Relaxed structures from a DFT study of NH2 adsorbed on amorphous Al2O3 with 7.2 OH per nm²

They can include metastable forms and reference structures, such as a clean host or a free molecule. Learned potentials proposed many of the starting structures, and made any amorphous part.

A slab (Al36H16NO61, net moment 1 μB), relaxed in r2SCAN+rVV10 with the first 52 atoms held:
114
Lattice="10.3634 0 0 -0.0736 10.699 0 0 0 29" pbc="T T F"
H 0.559 4.656 5
H 9.607 0.713 5.199
H 5.632 10.403 5.731
O 0.467 5.129 5.829
O 9.748 10.666 5.761
H 9.216 6.821 6.071
O 5.081 10.394 6.52
H 5.85 3.325 6.611
H 1.074 0.032 6.696
O 8.667 6.339 6.703
O 9.895 2.857 6.856
O 7.309 9.059 6.923
O 7.394 1.112 7.008
O 5.21 2.731 7.013
O 2.407 3.369 7.13
Al 9.449 4.684 7.081
Al 1.776 5.05 7.104
O 2.843 6.349 7.106
Al 8.641 10.293 7.097
O 1.708 0.529 7.281
Al 1.059 2.227 7.485
Al 5.694 1.061 7.626
O 7.882 4.029 7.639
O 9.609 8.793 7.656
Al 8.473 2.212 7.85
Al 5.698 9.097 7.78
Al 8.071 7.673 7.858
O 3.776 9.044 8.201
Al 3.864 3.176 8.336
O 0.419 4.942 8.326
O 9.387 0.712 8.424
Al 3.141 7.388 8.432
O 4.031 1.361 8.509
O 6.329 7.542 8.528
Al 2.936 10.63 8.5
O 5.972 10.427 8.972
Al 6.879 4.149 9.114
O 0.801 2.328 9.245
O 5.134 4.168 9.174
Al 10.305 8.272 9.16
O 1.593 7.613 9.329
O 9.011 7.104 9.36
O 7.605 2.534 9.503
O 2.728 4.054 9.619
Al 0.226 0.58 9.739
O 4.096 6.629 9.674
Al 0.954 4.024 9.782
O 1.936 10.629 9.955
O 7.274 5.504 10.122
Al 5.875 6.843 10.183
O 9.971 9.604 10.252
Al 4.009 4.947 10.604
Al 5.896 10.121 10.643
Al 8.885 5.94 10.719
O 10.044 4.545 10.953
Al 8.029 1.819 11.085
Al 1.995 7.265 11.077
O 9.752 1.323 11.217
O 6.375 8.446 11.197
O 4.394 10.535 11.497
O 6.891 0.565 11.576
O 2.478 5.646 11.565
O 5.235 5.971 11.616
O 0.271 7.423 11.654
Al 2.558 10.393 11.684
O 4.524 3.554 11.754
Al 10.097 9.126 11.897
O 2.749 8.53 12.052
O 7.677 3.125 12.193
O 2.315 1.426 12.33
O 8.601 5.939 12.54
O 0.89 10.22 12.527
Al 0.411 1.199 12.715
Al 3.505 2.588 12.83
Al 6.032 3.337 12.759
Al 9.611 4.358 12.814
Al 7.066 8.479 12.879
Al 5.352 0.231 13.036
O 8.815 8.635 12.96
Al 2.265 5.345 13.305
Al 5.146 6.128 13.32
O 0.281 2.908 13.359
Al 9.968 7.016 13.423
O 5.089 1.91 13.498
O 0.544 5.487 13.522
H 1.222 3.255 13.652
O 2.625 3.73 13.798
O 6.48 7.148 13.849
O 6.618 9.98 13.779
O 9.435 0.895 13.947
O 6.029 4.692 13.895
O 3.501 6.552 13.872
Al 2.865 8.321 13.918
O 3.891 9.982 13.906
O 1.009 8.028 14.144
Al 7.608 5.628 14.314
O 8.659 4.136 14.382
Al 8.047 10.64 14.63
Al 9.185 2.504 14.859
O 8.95 6.822 14.95
H 3.903 10.055 14.876
H 0.856 8.306 15.054
O 7.616 1.554 15.333
H 8.675 7.69 15.321
O 3.032 8.581 15.686
H 6.824 1.838 15.787
O 8.459 9.428 15.814
O 10.067 2.49 16.34
N 7.165 5.656 16.261
H 3.007 7.815 16.258
H 0.467 3.057 16.443
H 9.029 9.707 16.533
H 6.67 6.399 16.752
H 7.686 5.086 16.926

A slab (Al36H16NO61, net moment 1 μB), relaxed in r2SCAN+rVV10 with the first 52 atoms held:
114
Lattice="10.3634 0 0 -0.0736 10.699 0 0 0 29" pbc="T T F"
H 0.559 4.656 5
H 9.607 0.713 5.199
H 5.632 10.403 5.731
O 0.467 5.129 5.829
O 9.748 10.666 5.761
H 9.216 6.821 6.071
O 5.081 10.394 6.52
H 5.85 3.325 6.611
H 1.074 0.032 6.696
O 8.667 6.339 6.703
O 9.895 2.857 6.856
O 7.309 9.059 6.923
O 7.394 1.112 7.008
O 5.21 2.731 7.013
O 2.407 3.369 7.13
Al 9.449 4.684 7.081
Al 1.776 5.05 7.104
O 2.843 6.349 7.106
Al 8.641 10.293 7.097
O 1.708 0.529 7.281
Al 1.059 2.227 7.485
Al 5.694 1.061 7.626
O 7.882 4.029 7.639
O 9.609 8.793 7.656
Al 8.473 2.212 7.85
Al 5.698 9.097 7.78
Al 8.071 7.673 7.858
O 3.776 9.044 8.201
Al 3.864 3.176 8.336
O 0.419 4.942 8.326
O 9.387 0.712 8.424
Al 3.141 7.388 8.432
O 4.031 1.361 8.509
O 6.329 7.542 8.528
Al 2.936 10.63 8.5
O 5.972 10.427 8.972
Al 6.879 4.149 9.114
O 0.801 2.328 9.245
O 5.134 4.168 9.174
Al 10.305 8.272 9.16
O 1.593 7.613 9.329
O 9.011 7.104 9.36
O 7.605 2.534 9.503
O 2.728 4.054 9.619
Al 0.226 0.58 9.739
O 4.096 6.629 9.674
Al 0.954 4.024 9.782
O 1.936 10.629 9.955
O 7.274 5.504 10.122
Al 5.875 6.843 10.183
O 9.971 9.604 10.252
Al 4.009 4.947 10.604
Al 5.896 10.121 10.642
Al 8.885 5.94 10.719
O 10.044 4.545 10.953
Al 8.029 1.819 11.085
Al 1.996 7.265 11.077
O 9.752 1.323 11.217
O 6.375 8.446 11.197
O 4.394 10.535 11.498
O 6.89 0.565 11.576
O 2.478 5.646 11.565
O 5.235 5.972 11.616
O 0.271 7.424 11.654
Al 2.558 10.394 11.684
O 4.525 3.555 11.754
Al 10.098 9.126 11.897
O 2.749 8.53 12.053
O 7.677 3.126 12.194
O 2.315 1.427 12.329
O 8.602 5.938 12.54
O 0.89 10.221 12.528
Al 0.411 1.2 12.714
Al 3.506 2.588 12.829
Al 6.032 3.337 12.76
Al 9.611 4.358 12.814
Al 7.066 8.479 12.879
Al 5.353 0.231 13.035
O 8.815 8.635 12.96
Al 2.265 5.345 13.305
Al 5.146 6.128 13.32
O 0.281 2.908 13.359
Al 9.969 7.016 13.422
O 5.089 1.911 13.497
O 0.545 5.487 13.523
H 1.223 3.255 13.651
O 2.625 3.729 13.798
O 6.481 7.149 13.848
O 6.619 9.98 13.78
O 9.434 0.896 13.946
O 6.03 4.693 13.895
O 3.501 6.553 13.872
Al 2.865 8.321 13.918
O 3.892 9.982 13.906
O 1.008 8.028 14.143
Al 7.608 5.628 14.314
O 8.66 4.136 14.383
Al 8.048 10.641 14.631
Al 9.186 2.504 14.859
H 3.906 10.055 14.876
O 8.951 6.823 14.95
H 0.854 8.309 15.053
O 7.618 1.554 15.335
H 8.678 7.691 15.32
O 3.031 8.582 15.686
H 6.833 1.835 15.804
O 8.462 9.43 15.816
O 10.071 2.488 16.338
N 7.172 5.668 16.262
H 3.005 7.815 16.258
H 0.469 3.057 16.442
H 9.035 9.71 16.533
H 6.69 6.423 16.747
H 7.697 5.105 16.93

A slab (Al36H16NO61, net moment 1 μB), relaxed in r2SCAN+rVV10 with the first 52 atoms held:
114
Lattice="10.3634 0 0 -0.0736 10.699 0 0 0 29" pbc="T T F"
H 0.559 4.656 5
H 9.607 0.713 5.199
H 5.632 10.403 5.731
O 0.467 5.129 5.829
O 9.748 10.666 5.761
H 9.216 6.821 6.071
O 5.081 10.394 6.52
H 5.85 3.325 6.611
H 1.074 0.032 6.696
O 8.667 6.339 6.703
O 9.895 2.857 6.856
O 7.309 9.059 6.923
O 7.394 1.112 7.008
O 5.21 2.731 7.013
O 2.407 3.369 7.13
Al 9.449 4.684 7.081
Al 1.776 5.05 7.104
O 2.843 6.349 7.106
Al 8.641 10.293 7.097
O 1.708 0.529 7.281
Al 1.059 2.227 7.485
Al 5.694 1.061 7.626
O 7.882 4.029 7.639
O 9.609 8.793 7.656
Al 8.473 2.212 7.85
Al 5.698 9.097 7.78
Al 8.071 7.673 7.858
O 3.776 9.044 8.201
Al 3.864 3.176 8.336
O 0.419 4.942 8.326
O 9.387 0.712 8.424
Al 3.141 7.388 8.432
O 4.031 1.361 8.509
O 6.329 7.542 8.528
Al 2.936 10.63 8.5
O 5.972 10.427 8.972
Al 6.879 4.149 9.114
O 0.801 2.328 9.245
O 5.134 4.168 9.174
Al 10.305 8.272 9.16
O 1.593 7.613 9.329
O 9.011 7.104 9.36
O 7.605 2.534 9.503
O 2.728 4.054 9.619
Al 0.226 0.58 9.739
O 4.096 6.629 9.674
Al 0.954 4.024 9.782
O 1.936 10.629 9.955
O 7.274 5.504 10.122
Al 5.875 6.843 10.183
O 9.971 9.604 10.252
Al 4.009 4.947 10.604
Al 5.911 10.125 10.64
Al 8.89 5.929 10.703
O 10.068 4.56 10.963
Al 8.013 1.818 11.089
Al 1.98 7.273 11.076
O 9.733 1.321 11.198
O 6.366 8.439 11.181
O 4.401 10.543 11.46
O 6.927 0.531 11.577
O 2.464 5.647 11.565
O 5.233 5.97 11.62
O 0.271 7.448 11.689
Al 2.565 10.396 11.731
O 4.479 3.607 11.813
Al 10.081 9.156 11.904
O 2.754 8.505 12.06
O 7.597 3.114 12.185
O 2.266 1.479 12.253
O 8.62 5.934 12.515
O 0.885 10.239 12.534
Al 0.375 1.228 12.704
Al 3.472 2.565 12.788
Al 5.998 3.334 12.804
Al 9.699 4.358 12.835
Al 7.042 8.508 12.857
O 8.791 8.642 12.962
Al 5.249 0.22 13.05
Al 2.248 5.41 13.297
Al 5.128 6.144 13.322
O 0.191 2.885 13.367
O 5.023 1.911 13.493
Al 9.945 7.061 13.459
O 0.549 5.533 13.565
O 2.561 3.727 13.813
O 6.487 7.143 13.799
O 6.505 9.964 13.778
O 3.58 10.17 13.757
O 9.394 0.824 13.927
H 1.607 3.35 13.853
O 6.027 4.716 13.934
O 3.49 6.554 13.886
Al 2.83 8.38 13.93
Al 7.641 5.636 14.095
O 0.981 8.061 14.199
O 8.642 4.167 14.37
H 3.164 10.695 14.501
Al 7.959 10.655 14.621
Al 9.203 2.497 14.731
O 8.844 6.773 14.944
H 0.856 8.281 15.129
O 7.556 1.609 15.22
H 8.531 7.619 15.329
N 2.203 0.718 15.689
O 3.098 8.583 15.673
H 6.857 1.903 15.803
O 8.325 9.432 15.803
H 1.397 1.32 15.941
O 10.158 2.39 16.194
H 3.194 7.777 16.181
H 2.33 0.039 16.445
H 8.824 9.685 16.58
H 10.301 3.196 16.69
